Relaxed structures: Cmc21 Al4CO4(110) on Pmc21 AlGaN2(010) [wurtzite (10-10)]

1 cell of Al4CO4(110) on 3 of AlGaN2(010), with [1-10] along [001]; the film is strained by +3.9% and −0.8% in the plane and −1.2% along its normal. The learned potential PET-MAD placed the film on the substrate, for up to three pairs of terminations. DFT then relaxed up to 6 Å on each side of the interface, with the rest of the substrate held and the rest of the film rigid, and the same atoms of each slab alone.

The strained slab of Cmc21 Al4CO4(110) alone (32 Al, 8 C and 32 O atoms), relaxed in r2SCAN+rVV10:
72
Lattice="0 5.0877 0 -9.4244 0 0 0 0 33.6" pbc="T T F"
O -1.897 2.369 7.081
Al -2.797 1.16 7.882
Al -1.043 3.402 8.107
O -4.405 1.489 8.299
O -9.167 2.44 8.882
O -8.079 4.893 8.928
C -1.732 4.985 8.88
Al -0.032 0.73 9.446
Al -7.694 3.318 9.409
Al -4.837 1.663 9.961
Al -2.901 4.359 10.289
C -6.46 2.581 10.629
O -4.495 0.024 10.662
O -3.41 2.627 10.667
O -9.214 0.934 11.227
Al -5.564 4.016 11.623
Al -7.567 1.491 11.775
O -2.017 4.329 11.848
O -6.741 0.015 12.354
Al -2.865 2.849 12.418
Al -0.862 0.343 12.581
O -4.503 3.439 12.989
O -8.097 1.762 13.539
C -1.751 1.771 13.545
O -9.205 4.36 13.594
Al -7.577 0.033 13.938
Al -0.118 2.684 14.155
Al -4.844 3.56 14.749
Al -2.866 1.132 14.961
O -4.492 1.89 15.313
C -6.473 4.48 15.355
O -3.401 4.496 15.363
O -9.203 2.801 15.918
Al -5.579 0.825 16.321
O -2.033 1.136 16.548
Al -7.57 3.412 16.483
O -6.722 1.939 17.058
Al -2.877 4.742 17.116
Al -0.87 2.234 17.274
O -4.512 0.249 17.683
O -8.097 3.669 18.233
C -1.751 3.678 18.239
O -9.205 1.18 18.288
Al -7.577 1.94 18.633
Al -0.118 4.591 18.849
Al -4.844 0.379 19.444
Al -2.866 3.039 19.656
C -6.473 1.299 20.05
O -4.492 3.797 20.008
O -3.401 1.315 20.057
O -9.203 4.708 20.613
Al -5.573 2.723 21.022
Al -7.574 0.224 21.188
O -2.017 3.04 21.233
Al -2.855 1.568 21.82
O -6.72 3.833 21.752
Al -0.85 4.132 21.979
O -4.502 2.118 22.368
O -8.12 0.44 22.932
O -9.204 3.039 22.942
C -1.746 0.481 22.965
Al -7.609 3.798 23.314
Al -0.122 1.401 23.642
Al -4.748 2.327 24.148
Al -2.973 4.831 24.193
O -4.453 0.617 24.701
C -6.442 3.17 24.715
O -3.367 3.251 24.651
O -9.096 1.572 25.297
Al -5.741 4.745 25.493
Al -7.488 1.907 25.715
O -6.586 0.701 26.518
